Relaxed crystal structures

BiSbTe3 (R3m), relaxed in vdW-DF-cx:
{"group": "R3m", "cell": {"a": 4.335, "c": 30.303}, "sites": [["Bi", "3a", 0, 0, 0], ["Sb", "3a", 0, 0, 0.2013], ["Te", "3a", 0, 0, 0.3919], ["Te", "3a", 0, 0, 0.599], ["Te", "3a", 0, 0, 0.8124]]}
